Relaxed structures: Fm-3m SrO(100) on R-3m RbHoS2(10-14)

11 cells of SrO(100) on 4 of RbHoS2(10-14), with [013] along [1-210]; the film is strained by +1.5% and −3.1% in the plane and +0.7% along its normal. The learned potential PET-MAD placed the film on the substrate, for up to three pairs of terminations. DFT then relaxed up to 6 Å on each side of the interface, with the rest of the substrate held and the rest of the film rigid, and the same atoms of each slab alone.

The interface (28 Ho, 77 O, 28 Rb, 56 S and 77 Sr atoms), relaxed in r2SCAN+rVV10:
266
Lattice="-8.0449 0 0 -4.0225 -17.8222 0 0 0 50.4" pbc="T T F"
S -10.054 -17.254 6.843
S -6.032 -17.254 6.843
Rb -8.039 -11.008 6.797
Rb -4.017 -11.008 6.797
S -6.032 -8.343 6.843
S -2.009 -8.343 6.843
Rb -8.039 -2.097 6.797
Rb -4.017 -2.097 6.797
Ho -8.045 -15.526 7.282
Ho -4.023 -15.526 7.282
S -10.055 -13.615 7.27
S -6.033 -13.615 7.27
Ho -8.045 -6.615 7.282
Ho -4.023 -6.615 7.282
S -6.033 -4.704 7.27
S -2.01 -4.704 7.27
S -8.044 -15.431 9.925
S -4.022 -15.431 9.925
S -8.044 -6.52 9.925
S -4.022 -6.52 9.925
Ho -10.057 -13.518 10.032
Ho -6.034 -13.518 10.032
Rb -10.054 -9.142 10.024
Rb -6.032 -9.142 10.024
Ho -6.034 -4.607 10.032
Ho -2.012 -4.607 10.032
Rb -6.032 -0.231 10.024
Rb -2.009 -0.231 10.024
S -8.045 -11.681 10.244
S -4.023 -11.681 10.244
S -8.045 -2.77 10.244
S -4.023 -2.77 10.244
S -10.056 -13.574 12.816
S -6.034 -13.574 12.816
S -6.034 -4.663 12.816
S -2.011 -4.663 12.816
Rb -8.045 -16.174 13.043
Rb -4.022 -16.174 13.043
Ho -8.045 -11.719 13.043
Ho -4.022 -11.719 13.043
Rb -8.045 -7.263 13.043
Rb -4.022 -7.263 13.043
Ho -8.045 -2.807 13.043
Ho -4.022 -2.807 13.043
S -10.056 -9.863 13.271
S -6.034 -9.863 13.271
S -6.034 -0.952 13.271
S -2.011 -0.952 13.271
S -8.045 -11.758 15.789
S -4.022 -11.758 15.789
S -8.045 -2.847 15.789
S -4.022 -2.847 15.789
Rb -10.056 -14.358 16.016
Rb -6.034 -14.358 16.016
Ho -10.056 -9.903 16.016
Ho -6.034 -9.903 16.016
Rb -6.034 -5.447 16.016
Rb -2.011 -5.447 16.016
Ho -6.034 -0.992 16.016
Ho -2.011 -0.992 16.016
S -8.045 -16.959 16.244
S -4.022 -16.959 16.244
S -8.045 -8.048 16.244
S -4.022 -8.048 16.244
S -10.056 -9.942 18.762
S -6.034 -9.942 18.762
S -6.034 -1.031 18.762
S -2.011 -1.031 18.762
Ho -8.045 -16.998 18.989
Ho -4.022 -16.998 18.989
Rb -8.045 -12.543 18.989
Rb -4.022 -12.543 18.989
Ho -8.045 -8.087 18.989
Ho -4.022 -8.087 18.989
Rb -8.045 -3.631 18.989
Rb -4.022 -3.631 18.989
S -10.056 -15.143 19.217
S -6.034 -15.143 19.217
S -6.034 -6.232 19.217
S -2.011 -6.232 19.217
S -4.021 -17.026 21.732
S -8.054 -8.1 21.748
S -8.037 -17.04 21.755
S -4.023 -8.146 21.76
Rb -6.082 -10.735 21.917
Rb -6.009 -1.818 21.937
Rb -2.044 -1.821 21.943
Ho -10.016 -15.173 21.992
Ho -6.058 -15.17 21.97
Rb -10.005 -10.734 22.01
Ho -5.994 -6.266 21.983
Ho -2.065 -6.26 21.99
S -4.014 -13.304 22.096
S -8.056 -4.415 22.078
S -8.039 -13.363 22.207
S -4.036 -4.432 22.195
Ho -4.048 -13.191 24.696
Ho -8.082 -4.35 24.658
Rb -4.042 -17.73 24.847
S -10.102 -15.172 24.776
S -5.937 -15.167 24.766
S -6.075 -6.243 24.774
S -1.993 -6.203 24.815
Rb -8.04 -17.766 24.923
Rb -8.044 -8.894 24.886
Rb -4.059 -8.771 24.942
S -6.072 -11.479 25.048
S -6.165 -2.558 25.094
S -2.031 -2.555 25.131
Ho -8.019 -13.418 25.184
Ho -4.091 -4.309 25.19
S -10.123 -11.531 25.256
O -7.89 -13.763 27.311
O -4.152 -4.307 27.346
Sr -5.159 -6.678 27.949
Sr -8.839 -16.33 28.034
Sr -5.45 -14.775 27.954
Sr -6.841 -11.37 27.981
Sr -1.766 -5.031 28.015
Sr -6.545 -3.312 28.035
Sr -3.152 -1.735 27.98
O -6.402 -17.18 28.13
Sr -10.228 -13.044 28.058
Sr -3.546 -9.927 28.108
O -5.983 -9.014 28.135
O -11.179 -15.563 28.241
O -4.52 -12.401 28.189
Sr -8.416 -8.205 28.208
O -2.766 -7.499 28.205
O -7.486 -5.731 28.187
O -5.561 -0.851 28.213
Sr -7.997 -0.17 28.218
O -9.201 -10.574 28.334
O -0.818 -2.571 28.315
Sr -6.383 -17.15 30.636
O -8.726 -16.258 30.602
O -5.514 -14.733 30.619
O -10.16 -13.105 30.636
Sr -4.538 -12.311 30.649
O -5.087 -6.568 30.624
O -1.839 -5.004 30.618
O -6.477 -3.359 30.647
O -3.261 -1.81 30.628
Sr -11.14 -15.505 30.668
Sr -7.817 -13.881 30.74
O -6.893 -11.511 30.66
Sr -9.265 -10.663 30.706
O -3.634 -9.886 30.651
Sr -5.983 -9.043 30.65
O -8.358 -8.196 30.675
Sr -2.738 -7.432 30.656
Sr -7.457 -5.775 30.654
Sr -4.165 -4.194 30.733
Sr -0.871 -2.591 30.695
Sr -5.6 -0.935 30.663
O -8.01 -0.132 30.676
O -6.361 -17.144 33.249
Sr -8.738 -16.334 33.249
O -11.115 -15.524 33.249
Sr -5.447 -14.714 33.249
O -7.824 -13.904 33.249
Sr -10.201 -13.094 33.249
O -4.533 -12.284 33.249
Sr -6.909 -11.473 33.249
O -9.286 -10.663 33.249
Sr -3.618 -9.853 33.249
O -5.995 -9.043 33.249
Sr -8.372 -8.233 33.249
O -2.704 -7.423 33.249
Sr -5.081 -6.613 33.249
O -7.458 -5.803 33.249
Sr -1.79 -4.993 33.249
O -4.167 -4.183 33.249
Sr -6.544 -3.373 33.249
O -0.876 -2.562 33.249
Sr -3.253 -1.752 33.249
O -5.63 -0.942 33.249
Sr -8.007 -0.132 33.249
Sr -6.361 -17.144 35.841
O -8.738 -16.334 35.841
Sr -11.115 -15.524 35.841
O -5.447 -14.714 35.841
Sr -7.824 -13.904 35.841
O -10.201 -13.094 35.841
Sr -4.533 -12.284 35.841
O -6.909 -11.473 35.841
Sr -9.286 -10.663 35.841
O -3.618 -9.853 35.841
Sr -5.995 -9.043 35.841
O -8.372 -8.233 35.841
Sr -2.704 -7.423 35.841
O -5.081 -6.613 35.841
Sr -7.458 -5.803 35.841
O -1.79 -4.993 35.841
Sr -4.167 -4.183 35.841
O -6.544 -3.373 35.841
Sr -0.876 -2.562 35.841
O -3.253 -1.752 35.841
Sr -5.63 -0.942 35.841
O -8.007 -0.132 35.841
O -6.361 -17.144 38.432
Sr -8.738 -16.334 38.432
O -11.115 -15.524 38.432
Sr -5.447 -14.714 38.432
O -7.824 -13.904 38.432
Sr -10.201 -13.094 38.432
O -4.533 -12.284 38.432
Sr -6.909 -11.473 38.432
O -9.286 -10.663 38.432
Sr -3.618 -9.853 38.432
O -5.995 -9.043 38.432
Sr -8.372 -8.233 38.432
O -2.704 -7.423 38.432
Sr -5.081 -6.613 38.432
O -7.458 -5.803 38.432
Sr -1.79 -4.993 38.432
O -4.167 -4.183 38.432
Sr -6.544 -3.373 38.432
O -0.876 -2.562 38.432
Sr -3.253 -1.752 38.432
O -5.63 -0.942 38.432
Sr -8.007 -0.132 38.432
Sr -6.362 -17.143 41.022
O -8.74 -16.335 41.02
Sr -11.116 -15.523 41.022
O -5.449 -14.715 41.02
Sr -7.824 -13.902 41.022
O -10.202 -13.095 41.02
Sr -4.533 -12.282 41.022
O -6.911 -11.475 41.02
Sr -9.287 -10.662 41.022
O -3.62 -9.855 41.02
Sr -5.996 -9.042 41.022
O -8.374 -8.234 41.02
Sr -2.705 -7.422 41.022
O -5.083 -6.614 41.02
Sr -7.459 -5.801 41.022
O -1.792 -4.994 41.02
Sr -4.168 -4.181 41.022
O -6.546 -3.374 41.02
Sr -0.876 -2.561 41.022
O -3.255 -1.754 41.02
Sr -5.63 -0.941 41.022
O -8.008 -0.133 41.02
O -6.363 -17.151 43.511
O -11.116 -15.531 43.511
O -7.825 -13.91 43.511
O -4.534 -12.29 43.511
O -9.288 -10.67 43.511
O -5.997 -9.05 43.511
O -2.706 -7.43 43.511
O -7.46 -5.809 43.511
O -4.168 -4.189 43.511
O -0.877 -2.569 43.511
O -5.631 -0.949 43.511
Sr -8.739 -16.336 43.586
Sr -5.448 -14.716 43.586
Sr -10.201 -13.096 43.586
Sr -6.91 -11.476 43.586
Sr -3.619 -9.856 43.586
Sr -8.373 -8.235 43.586
Sr -5.082 -6.615 43.586
Sr -1.791 -4.995 43.586
Sr -6.545 -3.375 43.586
Sr -3.254 -1.755 43.586
Sr -8.007 -0.134 43.586

The strained slab of Fm-3m SrO(100) alone (77 O and 77 Sr atoms), relaxed in r2SCAN+rVV10:
154
Lattice="-8.0449 0 0 -4.0225 -17.8222 0 0 0 28.8" pbc="T T F"
O -6.361 -17.145 6.733
Sr -8.737 -16.334 6.672
O -11.115 -15.525 6.733
Sr -5.446 -14.713 6.672
O -7.824 -13.905 6.733
Sr -10.2 -13.093 6.672
O -4.532 -12.285 6.733
Sr -6.909 -11.473 6.672
O -9.286 -10.665 6.733
Sr -3.618 -9.853 6.672
O -5.995 -9.044 6.733
Sr -8.372 -8.233 6.672
O -2.704 -7.424 6.733
Sr -5.08 -6.612 6.672
O -7.458 -5.804 6.733
Sr -1.789 -4.992 6.672
O -4.167 -4.184 6.733
Sr -6.543 -3.372 6.672
O -0.875 -2.563 6.733
Sr -3.252 -1.752 6.672
O -5.629 -0.943 6.733
Sr -8.006 -0.132 6.672
Sr -6.361 -17.143 9.229
O -8.737 -16.333 9.203
Sr -11.114 -15.523 9.229
O -5.446 -14.713 9.203
Sr -7.823 -13.903 9.229
O -10.2 -13.093 9.203
Sr -4.532 -12.283 9.229
O -6.909 -11.473 9.203
Sr -9.286 -10.663 9.229
O -3.618 -9.852 9.203
Sr -5.995 -9.042 9.229
O -8.372 -8.232 9.203
Sr -2.704 -7.422 9.229
O -5.08 -6.612 9.203
Sr -7.457 -5.802 9.229
O -1.789 -4.992 9.203
Sr -4.166 -4.182 9.229
O -6.543 -3.372 9.203
Sr -0.875 -2.562 9.229
O -3.252 -1.751 9.203
Sr -5.629 -0.941 9.229
O -8.006 -0.131 9.203
O -6.36 -17.142 11.809
Sr -8.737 -16.332 11.809
O -11.114 -15.522 11.809
Sr -5.446 -14.712 11.809
O -7.822 -13.902 11.809
Sr -10.199 -13.092 11.809
O -4.531 -12.282 11.809
Sr -6.908 -11.472 11.809
O -9.285 -10.662 11.809
Sr -3.617 -9.851 11.809
O -5.994 -9.041 11.809
Sr -8.371 -8.231 11.809
O -2.703 -7.421 11.809
Sr -5.08 -6.611 11.809
O -7.457 -5.801 11.809
Sr -1.789 -4.991 11.809
O -4.166 -4.181 11.809
Sr -6.543 -3.371 11.809
O -0.875 -2.561 11.809
Sr -3.251 -1.75 11.809
O -5.628 -0.94 11.809
Sr -8.005 -0.13 11.809
Sr -6.36 -17.142 14.4
O -8.737 -16.332 14.4
Sr -11.114 -15.522 14.4
O -5.446 -14.712 14.4
Sr -7.822 -13.902 14.4
O -10.199 -13.092 14.4
Sr -4.531 -12.282 14.4
O -6.908 -11.472 14.4
Sr -9.285 -10.662 14.4
O -3.617 -9.851 14.4
Sr -5.994 -9.041 14.4
O -8.371 -8.231 14.4
Sr -2.703 -7.421 14.4
O -5.08 -6.611 14.4
Sr -7.457 -5.801 14.4
O -1.789 -4.991 14.4
Sr -4.166 -4.181 14.4
O -6.543 -3.371 14.4
Sr -0.875 -2.561 14.4
O -3.251 -1.75 14.4
Sr -5.628 -0.94 14.4
O -8.005 -0.13 14.4
O -6.36 -17.142 16.991
Sr -8.737 -16.332 16.991
O -11.114 -15.522 16.991
Sr -5.446 -14.712 16.991
O -7.822 -13.902 16.991
Sr -10.199 -13.092 16.991
O -4.531 -12.282 16.991
Sr -6.908 -11.472 16.991
O -9.285 -10.662 16.991
Sr -3.617 -9.851 16.991
O -5.994 -9.041 16.991
Sr -8.371 -8.231 16.991
O -2.703 -7.421 16.991
Sr -5.08 -6.611 16.991
O -7.457 -5.801 16.991
Sr -1.789 -4.991 16.991
O -4.166 -4.181 16.991
Sr -6.543 -3.371 16.991
O -0.875 -2.561 16.991
Sr -3.251 -1.75 16.991
O -5.628 -0.94 16.991
Sr -8.005 -0.13 16.991
Sr -6.36 -17.141 19.582
O -8.738 -16.334 19.58
Sr -11.114 -15.521 19.582
O -5.447 -14.713 19.58
Sr -7.823 -13.901 19.582
O -10.201 -13.093 19.58
Sr -4.532 -12.28 19.582
O -6.91 -11.473 19.58
Sr -9.286 -10.66 19.582
O -3.619 -9.853 19.58
Sr -5.995 -9.04 19.582
O -8.373 -8.233 19.58
Sr -2.704 -7.42 19.582
O -5.082 -6.612 19.58
Sr -7.457 -5.8 19.582
O -1.791 -4.992 19.58
Sr -4.166 -4.179 19.582
O -6.544 -3.372 19.58
Sr -0.875 -2.559 19.582
O -3.253 -1.752 19.58
Sr -5.629 -0.939 19.582
O -8.007 -0.132 19.58
O -6.361 -17.149 22.071
Sr -8.738 -16.335 22.145
O -11.115 -15.529 22.071
Sr -5.446 -14.714 22.145
O -7.824 -13.909 22.071
Sr -10.2 -13.094 22.145
O -4.533 -12.288 22.071
Sr -6.909 -11.474 22.145
O -9.287 -10.668 22.071
Sr -3.618 -9.854 22.145
O -5.996 -9.048 22.071
Sr -8.372 -8.234 22.145
O -2.704 -7.428 22.071
Sr -5.081 -6.613 22.145
O -7.458 -5.808 22.071
Sr -1.79 -4.993 22.145
O -4.167 -4.187 22.071
Sr -6.543 -3.373 22.145
O -0.876 -2.567 22.071
Sr -3.252 -1.753 22.145
O -5.63 -0.947 22.071
Sr -8.006 -0.133 22.145
